Relaxed surfaces of FeCuAl2 (Fm-3m)

Miller indices refer to the conventional cell with roughly a = 5.8 Å. A slab's termination, or an adsorbate's site, needn't be the most stable one. Unless it was free, the lattice is the bulk crystal's, which may come from another functional.

A (110) slab with H added as an adsorbate (Al24Cu12Fe12H, net moment 0.4 μB), relaxed in r2SCAN with the first 24 atoms held:
49
Lattice="4.1518 5.8375 0 -4.1518 5.8375 0 0 0 24.5194" pbc="T T F"
Fe 0 0 5.808
Cu 0 2.919 5.827
Al -2.076 4.331 5.782
Al 2.076 4.331 5.782
Fe 0 5.837 5.808
Al -2.076 7.344 5.782
Al 2.076 7.344 5.782
Cu 0 8.756 5.827
Al 0 1.487 7.874
Fe -2.076 2.919 7.937
Fe 2.076 2.919 7.937
Al 0 4.351 7.874
Cu -2.076 5.837 7.899
Cu 2.076 5.837 7.899
Al 0 7.324 7.874
Al 0 10.188 7.874
Fe 0 0 9.959
Cu 0 2.919 9.971
Al -2.076 4.377 9.979
Al 2.076 4.377 9.979
Fe 0 5.837 9.959
Al -2.076 7.298 9.979
Al 2.076 7.298 9.979
Cu 0 8.756 9.971
Al -0.003 1.457 12.049
Fe 2.073 2.921 12.048
Cu -2.078 5.838 12.05
Cu 2.076 5.842 12.045
Al 0 7.29 12.047
Fe 2.075 8.749 12.047
Al -0.001 10.218 12.045
Al -0.003 4.383 12.051
Cu 0.013 2.917 14.127
Al -2.075 4.376 14.118
Al 2.079 4.411 14.134
Fe -4.15 5.834 14.103
Fe -0.003 5.838 14.115
Al -2.074 7.27 14.143
Cu -0.014 8.751 14.104
Al 2.076 7.304 14.155
Al -0.017 1.424 16.249
Fe -2.044 3.006 16.248
Al 0.062 4.405 16.223
Cu -2.081 5.829 16.188
Cu 2.069 5.868 16.19
Al 0.028 7.303 16.241
Fe -2.087 8.717 16.228
Al -0.063 10.226 16.206
H -1.626 4.401 17.176

A (110) slab with CH3 added as an adsorbate (Al24CCu12Fe12H3, net moment 0.3 μB), relaxed in r2SCAN with the first 24 atoms held:
52
Lattice="4.1518 5.8375 0 -4.1518 5.8375 0 0 0 24.5194" pbc="T T F"
Fe 0 0 5.808
Cu 0 2.919 5.827
Al -2.076 4.331 5.782
Al 2.076 4.331 5.782
Fe 0 5.837 5.808
Al -2.076 7.344 5.782
Al 2.076 7.344 5.782
Cu 0 8.756 5.827
Al 0 1.487 7.874
Fe -2.076 2.919 7.937
Fe 2.076 2.919 7.937
Al 0 4.351 7.874
Cu -2.076 5.837 7.899
Cu 2.076 5.837 7.899
Al 0 7.324 7.874
Al 0 10.188 7.874
Fe 0 0 9.959
Cu 0 2.919 9.971
Al -2.076 4.377 9.979
Al 2.076 4.377 9.979
Fe 0 5.837 9.959
Al -2.076 7.298 9.979
Al 2.076 7.298 9.979
Cu 0 8.756 9.971
Al -0.005 1.467 12.044
Fe 2.071 2.926 12.035
Cu -2.083 5.827 12.042
Al -0.004 10.211 12.032
Al -0.005 4.385 12.06
Cu 2.078 5.845 12.054
Al -0.002 7.278 12.053
Fe 2.07 8.746 12.064
Al -2.081 4.381 14.139
Al 2.076 4.399 14.13
Fe 4.145 5.831 14.065
Al -2.082 7.292 14.077
Cu -0.013 8.748 14.098
Cu -0.006 2.926 14.15
Fe -0.012 5.82 14.154
Al 2.071 7.301 14.185
Cu -2.073 5.907 16.097
Al 0.02 1.396 16.199
Cu 2.074 5.827 16.182
Al 0.027 7.28 16.238
Fe -2.033 8.73 16.159
Al -0.019 10.248 16.186
Al 0.048 4.362 16.313
Fe -2.046 2.933 16.37
C -1.088 3.978 18.094
H -1.637 3.075 18.421
H -1.61 4.843 18.501
H -0.123 3.896 18.609

A (110) slab with CH3 added as an adsorbate (Al24CCu12Fe12H3, net moment 0.4 μB), relaxed in r2SCAN with the first 24 atoms held:
52
Lattice="4.1518 5.8375 0 -4.1518 5.8375 0 0 0 24.5194" pbc="T T F"
Fe 0 0 5.808
Cu 0 2.919 5.827
Al -2.076 4.331 5.782
Al 2.076 4.331 5.782
Fe 0 5.837 5.808
Al -2.076 7.344 5.782
Al 2.076 7.344 5.782
Cu 0 8.756 5.827
Al 0 1.487 7.874
Fe -2.076 2.919 7.937
Fe 2.076 2.919 7.937
Al 0 4.351 7.874
Cu -2.076 5.837 7.899
Cu 2.076 5.837 7.899
Al 0 7.324 7.874
Al 0 10.188 7.874
Fe 0 0 9.959
Cu 0 2.919 9.971
Al -2.076 4.377 9.979
Al 2.076 4.377 9.979
Fe 0 5.837 9.959
Al -2.076 7.298 9.979
Al 2.076 7.298 9.979
Cu 0 8.756 9.971
Al 0.002 1.456 12.041
Fe -2.076 2.918 12.046
Al 0.002 4.381 12.042
Al -0.002 7.294 12.041
Al -0.002 10.219 12.042
Fe 2.076 2.918 12.07
Cu -2.076 5.846 12.051
Cu 2.076 5.83 12.051
Fe 0 0.001 14.088
Cu -0.016 2.917 14.116
Al -2.076 4.412 14.124
Fe 0 5.839 14.088
Al 2.076 7.263 14.127
Cu 0.016 8.755 14.116
Al 2.076 4.365 14.168
Al -2.076 7.312 14.172
Al -0.027 1.414 16.219
Fe -2.076 2.92 16.193
Al -0.028 4.425 16.209
Cu 2.076 5.819 16.168
Cu -2.076 5.853 16.166
Al 0.027 7.251 16.219
Al 0.028 10.263 16.209
Fe 2.076 2.926 16.669
C 2.076 2.96 18.681
H 1.187 3.475 19.041
H -2.076 7.766 19.032
H -1.187 9.312 19.041

A (110) slab with CH3 added as an adsorbate (Al24CCu12Fe12H3, net moment 0.3 μB), relaxed in r2SCAN with the first 24 atoms held:
52
Lattice="4.1518 5.8375 0 -4.1518 5.8375 0 0 0 24.5194" pbc="T T F"
Fe 0 0 5.808
Cu 0 2.919 5.827
Al -2.076 4.331 5.782
Al 2.076 4.331 5.782
Fe 0 5.837 5.808
Al -2.076 7.344 5.782
Al 2.076 7.344 5.782
Cu 0 8.756 5.827
Al 0 1.487 7.874
Fe -2.076 2.919 7.937
Fe 2.076 2.919 7.937
Al 0 4.351 7.874
Cu -2.076 5.837 7.899
Cu 2.076 5.837 7.899
Al 0 7.324 7.874
Al 0 10.188 7.874
Fe 0 0 9.959
Cu 0 2.919 9.971
Al -2.076 4.377 9.979
Al 2.076 4.377 9.979
Fe 0 5.837 9.959
Al -2.076 7.298 9.979
Al 2.076 7.298 9.979
Cu 0 8.756 9.971
Al -0.002 1.453 12.039
Al -0.002 4.384 12.043
Cu 2.076 5.846 12.049
Al 0.002 7.29 12.039
Fe -2.076 8.752 12.044
Al 0.002 10.221 12.043
Cu -2.076 5.838 12.067
Fe 2.076 8.754 12.058
Fe -0.003 0.005 14.101
Cu 0.016 2.908 14.084
Al 2.076 4.404 14.125
Fe 0.003 5.843 14.101
Cu -0.016 8.746 14.084
Al -2.076 4.378 14.154
Al -2.076 7.257 14.188
Al 2.076 7.317 14.173
Al -0.027 1.466 16.214
Al 0.097 4.391 16.152
Cu 2.076 5.877 16.2
Al 0.027 7.304 16.214
Fe -2.076 8.712 16.248
Al -0.097 10.229 16.152
Cu -2.076 5.771 16.272
Fe -2.076 3.074 16.358
C -2.076 4.491 18.07
H -2.076 3.412 18.343
H -2.957 4.909 18.557
H -1.194 4.909 18.557
